Relaxed structures: P63/mmc MoSe2(0001) on F-43m InP(111)B

7 cells of MoSe2(0001) on 4 of InP(111)B, with [41-50] along [10-1]; the film is strained by −5.0% and −5.0% in the plane and +3.1% along its normal. The learned potential PET-MAD placed the film on the substrate, for up to three pairs of terminations. DFT then relaxed up to 6 Å on each side of the interface, with the rest of the substrate held and the rest of the film rigid, and the same atoms of each slab alone.

The interface (28 In, 28 Mo, 28 P and 56 Se atoms), relaxed in r2SCAN+rVV10:
140
Lattice="8.3241 0 0 -4.162 7.2089 0 0 0 61.44" pbc="T T F"
In 4.173 2.575 6.746
In -2.222 5.916 6.745
In 2.248 5.921 6.744
P 0.015 0.289 6.861
P -1.818 3.456 6.861
P 1.844 3.461 6.857
P 0.013 7.205 6.929
In 0.009 0.018 9.449
In -2.058 3.595 9.449
In 2.071 3.595 9.447
In 0.01 7.208 9.539
P 2.083 1.206 10.337
P 6.259 1.204 10.338
P 0.007 4.796 10.337
P 4.169 4.805 10.318
In 2.081 1.202 12.877
In 6.243 1.202 12.877
In 0 4.806 12.877
In 4.162 4.806 12.877
P 0 2.403 13.727
P 4.162 2.403 13.727
P -2.081 6.007 13.727
P 2.081 6.007 13.727
In 0 2.403 16.276
In 4.162 2.403 16.276
In -2.081 6.007 16.276
In 2.081 6.007 16.276
P 0 0 17.125
P 4.162 0 17.125
P -2.081 3.604 17.125
P 2.081 3.604 17.125
In 0 0 19.674
In 4.162 0 19.674
In -2.081 3.604 19.674
In 2.081 3.604 19.674
P 2.081 1.202 20.524
P 6.243 1.202 20.524
P 0 4.806 20.524
P 4.162 4.806 20.524
In 2.081 1.202 23.072
In 6.243 1.202 23.072
In 0 4.806 23.072
In 4.162 4.806 23.072
P 0.002 2.398 23.858
P -2.085 6.008 23.852
P 2.085 6.011 23.857
P 4.161 2.404 24.107
In 0.005 2.24 26.38
In -2.232 6.082 26.374
In 2.214 6.104 26.379
In 4.146 2.413 26.802
P -1.959 3.66 27.318
P 1.95 3.697 27.329
P -0.015 7.076 27.315
P 0 0 27.545
In -0.021 4.82 28.611
Se 0.02 0.039 31.1
Se 2.994 1.07 31.078
Se 5.965 2.098 31.079
Se 0.61 3.114 31.103
Se 3.588 4.157 31.077
Se -1.772 5.198 31.103
Se 1.224 6.22 31.1
Mo 6.571 0.392 32.818
Mo 1.216 1.398 32.819
Mo 4.184 2.441 32.803
Mo -1.176 3.469 32.808
Mo 1.811 4.494 32.807
Mo 4.764 5.533 32.818
Mo -0.569 6.569 32.807
Se 0.02 0.038 34.536
Se 2.999 1.068 34.527
Se 5.963 2.103 34.527
Se 0.612 3.126 34.521
Se 3.585 4.153 34.526
Se -1.763 5.192 34.521
Se 1.214 6.215 34.521
Se 4.76 0.75 37.9
Se -0.591 1.779 37.9
Se 2.382 2.809 37.9
Se 5.355 3.839 37.9
Se 0.003 4.869 37.9
Se 2.976 5.899 37.9
Se -2.375 6.928 37.9
Mo 6.544 0.406 39.614
Mo 1.193 1.436 39.614
Mo 4.166 2.465 39.614
Mo -1.186 3.495 39.614
Mo 1.787 4.525 39.614
Mo 4.76 5.555 39.614
Mo -0.591 6.585 39.614
Se 4.76 0.75 41.33
Se -0.592 1.78 41.33
Se 2.381 2.81 41.33
Se 5.354 3.84 41.33
Se 0.003 4.87 41.33
Se 2.976 5.899 41.33
Se -2.375 6.929 41.33
Se 6.564 0.405 44.671
Se 1.213 1.435 44.671
Se 4.186 2.465 44.671
Se -1.165 3.495 44.671
Se 1.808 4.524 44.671
Se 4.781 5.554 44.671
Se -0.571 6.584 44.671
Mo 4.78 0.749 46.384
Mo -0.571 1.779 46.384
Mo 2.401 2.809 46.384
Mo 5.374 3.839 46.384
Mo 0.023 4.869 46.384
Mo 2.996 5.898 46.384
Mo -2.355 6.928 46.384
Se 6.565 0.406 48.099
Se 1.214 1.436 48.099
Se 4.187 2.466 48.099
Se -1.164 3.496 48.099
Se 1.808 4.526 48.099
Se 4.781 5.555 48.099
Se -0.57 6.585 48.099
Se 4.783 0.748 51.433
Se -0.568 1.778 51.433
Se 2.405 2.808 51.433
Se 5.378 3.838 51.433
Se 0.027 4.868 51.433
Se 2.999 5.897 51.433
Se -2.352 6.927 51.433
Mo 6.566 0.405 53.14
Mo 1.215 1.435 53.14
Mo 4.188 2.465 53.14
Mo -1.163 3.494 53.14
Mo 1.81 4.524 53.14
Mo 4.783 5.554 53.14
Mo -0.568 6.584 53.14
Se 4.783 0.75 54.857
Se -0.568 1.78 54.857
Se 2.405 2.81 54.857
Se 5.378 3.84 54.857
Se 0.027 4.87 54.857
Se 2.999 5.9 54.857
Se -2.352 6.929 54.857

The strained slab of P63/mmc MoSe2(0001) alone (28 Mo and 56 Se atoms), relaxed in r2SCAN+rVV10:
84
Lattice="8.3241 0 0 -4.162 7.2089 0 0 0 38.4" pbc="T T F"
Se 0.019 0.047 7.274
Se 2.992 1.076 7.273
Se 5.965 2.106 7.274
Se 0.614 3.136 7.274
Se 3.587 4.166 7.274
Se -1.764 5.196 7.274
Se 1.208 6.226 7.274
Mo 6.561 0.39 8.988
Mo 1.21 1.419 8.988
Mo 4.183 2.449 8.988
Mo -1.169 3.479 8.988
Mo 1.805 4.509 8.988
Mo 4.777 5.538 8.988
Mo -0.574 6.569 8.988
Se 0.019 0.046 10.702
Se 2.992 1.076 10.703
Se 5.965 2.106 10.703
Se 0.614 3.136 10.702
Se 3.587 4.166 10.702
Se -1.764 5.196 10.702
Se 1.209 6.225 10.702
Se 4.776 0.738 14.05
Se -0.575 1.767 14.05
Se 2.397 2.797 14.05
Se 5.37 3.827 14.05
Se 0.019 4.857 14.05
Se 2.992 5.887 14.05
Se -2.359 6.917 14.05
Mo 6.56 0.394 15.764
Mo 1.208 1.424 15.764
Mo 4.181 2.453 15.764
Mo -1.17 3.483 15.764
Mo 1.803 4.513 15.764
Mo 4.776 5.543 15.764
Mo -0.575 6.573 15.764
Se 4.775 0.738 17.479
Se -0.576 1.768 17.479
Se 2.397 2.798 17.479
Se 5.37 3.828 17.479
Se 0.019 4.857 17.479
Se 2.992 5.887 17.479
Se -2.36 6.917 17.479
Se 6.58 0.393 20.821
Se 1.229 1.423 20.821
Se 4.202 2.453 20.821
Se -1.149 3.483 20.821
Se 1.823 4.513 20.821
Se 4.796 5.542 20.821
Se -0.555 6.572 20.821
Mo 4.795 0.737 22.534
Mo -0.556 1.767 22.534
Mo 2.417 2.797 22.534
Mo 5.39 3.827 22.534
Mo 0.039 4.856 22.534
Mo 3.012 5.886 22.534
Mo -2.339 6.916 22.534
Se 6.581 0.394 24.249
Se 1.23 1.424 24.249
Se 4.202 2.454 24.249
Se -1.149 3.484 24.249
Se 1.824 4.514 24.249
Se 4.797 5.543 24.249
Se -0.554 6.573 24.249
Se 4.799 0.736 27.583
Se -0.552 1.766 27.583
Se 2.421 2.796 27.583
Se 5.394 3.826 27.583
Se 0.042 4.856 27.583
Se 3.015 5.886 27.583
Se -2.336 6.915 27.583
Mo 6.582 0.393 29.29
Mo 1.231 1.423 29.29
Mo 4.204 2.453 29.29
Mo -1.147 3.482 29.29
Mo 1.826 4.512 29.29
Mo 4.798 5.542 29.29
Mo -0.553 6.572 29.29
Se 4.799 0.739 31.006
Se -0.552 1.768 31.006
Se 2.421 2.798 31.006
Se 5.393 3.828 31.006
Se 0.042 4.858 31.006
Se 3.015 5.888 31.006
Se -2.336 6.918 31.006

The interface (28 In, 28 Mo, 28 P and 56 Se atoms), relaxed in r2SCAN+rVV10:
140
Lattice="8.3241 0 0 -4.162 7.2089 0 0 0 64" pbc="T T F"
P -2.079 6.01 6.987
In -2.077 3.839 8.555
In -3.952 7.098 8.561
In -0.203 7.091 8.562
P 6.247 1.202 9.144
In 2.088 3.614 9.446
P 2.087 1.191 9.736
P -0.014 4.817 9.735
P 4.189 4.822 9.736
In 6.242 1.203 11.924
In 2.081 1.203 12.261
In 0.002 4.806 12.26
In 4.161 4.806 12.262
P 0 2.403 13.021
P 4.162 2.403 13.021
P -2.081 6.007 13.021
P 2.081 6.007 13.021
In 0 2.403 15.57
In 4.162 2.403 15.57
In -2.081 6.007 15.57
In 2.081 6.007 15.57
P 0 0 16.419
P 4.162 0 16.419
P -2.081 3.604 16.419
P 2.081 3.604 16.419
In 0 0 18.968
In 4.162 0 18.968
In -2.081 3.604 18.968
In 2.081 3.604 18.968
P 2.081 1.202 19.817
P 6.243 1.202 19.817
P 0 4.806 19.817
P 4.162 4.806 19.817
In 2.081 1.202 22.366
In 6.243 1.202 22.366
In 0 4.806 22.366
In 4.162 4.806 22.366
P 0 2.403 23.216
P 4.162 2.403 23.216
P -2.081 6.007 23.216
P 2.081 6.007 23.216
In -0.006 2.382 25.76
In 4.155 2.404 25.773
In -2.099 6.015 25.76
In 2.091 6.018 25.76
P -2.052 3.621 26.62
P 2.042 3.623 26.618
P -0.004 7.172 26.621
P 4.16 7.205 26.567
In 4.158 0.466 29.126
In 2.483 3.358 29.116
In 5.829 3.364 29.121
In 4.158 7.199 29.109
P 2.007 1.153 30.195
P 6.314 1.16 30.192
P 4.147 4.874 30.193
Se 0.017 4.745 33.34
Se 4.765 0.623 33.36
Se -0.57 1.656 33.355
Se 2.397 2.695 33.36
Se 5.372 3.711 33.358
Se 2.983 5.784 33.357
Se -2.366 6.797 33.352
Mo 6.553 0.287 35.069
Mo 1.208 1.312 35.067
Mo 4.177 2.343 35.072
Mo -1.169 3.375 35.069
Mo 1.793 4.408 35.071
Mo 4.769 5.43 35.068
Mo -0.582 6.455 35.07
Se 4.77 0.624 36.785
Se -0.575 1.656 36.783
Se 2.394 2.688 36.785
Se 5.369 3.715 36.785
Se 0.015 4.745 36.79
Se 2.988 5.779 36.785
Se -2.364 6.803 36.783
Se 6.558 0.284 40.063
Se 1.206 1.313 40.063
Se 4.179 2.343 40.063
Se -1.172 3.373 40.063
Se 1.801 4.403 40.063
Se 4.774 5.433 40.063
Se -0.577 6.463 40.063
Mo 4.774 0.626 41.778
Mo -0.578 1.656 41.778
Mo 2.395 2.686 41.778
Mo 5.368 3.716 41.778
Mo 0.017 4.746 41.778
Mo 2.99 5.776 41.778
Mo -2.361 6.806 41.778
Se 6.558 0.284 43.493
Se 1.207 1.314 43.493
Se 4.18 2.344 43.493
Se -1.171 3.374 43.493
Se 1.801 4.404 43.493
Se 4.774 5.434 43.493
Se -0.577 6.463 43.493
Se 4.783 0.609 46.834
Se -0.568 1.638 46.834
Se 2.405 2.668 46.834
Se 5.378 3.698 46.834
Se 0.026 4.728 46.834
Se 2.999 5.758 46.834
Se -2.352 6.788 46.834
Mo 6.567 0.266 48.548
Mo 1.216 1.296 48.548
Mo 4.189 2.326 48.548
Mo -1.162 3.356 48.548
Mo 1.81 4.386 48.548
Mo 4.783 5.415 48.548
Mo -0.568 6.445 48.548
Se 4.784 0.608 50.262
Se -0.567 1.638 50.262
Se 2.406 2.668 50.262
Se 5.379 3.698 50.262
Se 0.028 4.728 50.262
Se 3.001 5.758 50.262
Se -2.35 6.787 50.262
Se 6.568 0.263 53.596
Se 1.217 1.293 53.596
Se 4.19 2.323 53.596
Se -1.161 3.353 53.596
Se 1.812 4.382 53.596
Se 4.784 5.412 53.596
Se -0.567 6.442 53.596
Mo 4.784 0.607 55.304
Mo -0.567 1.636 55.304
Mo 2.406 2.666 55.304
Mo 5.379 3.696 55.304
Mo 0.027 4.726 55.304
Mo 3 5.756 55.304
Mo -2.351 6.786 55.304
Se 6.57 0.264 57.02
Se 1.219 1.294 57.02
Se 4.192 2.324 57.02
Se -1.16 3.354 57.02
Se 1.813 4.383 57.02
Se 4.786 5.413 57.02
Se -0.565 6.443 57.02
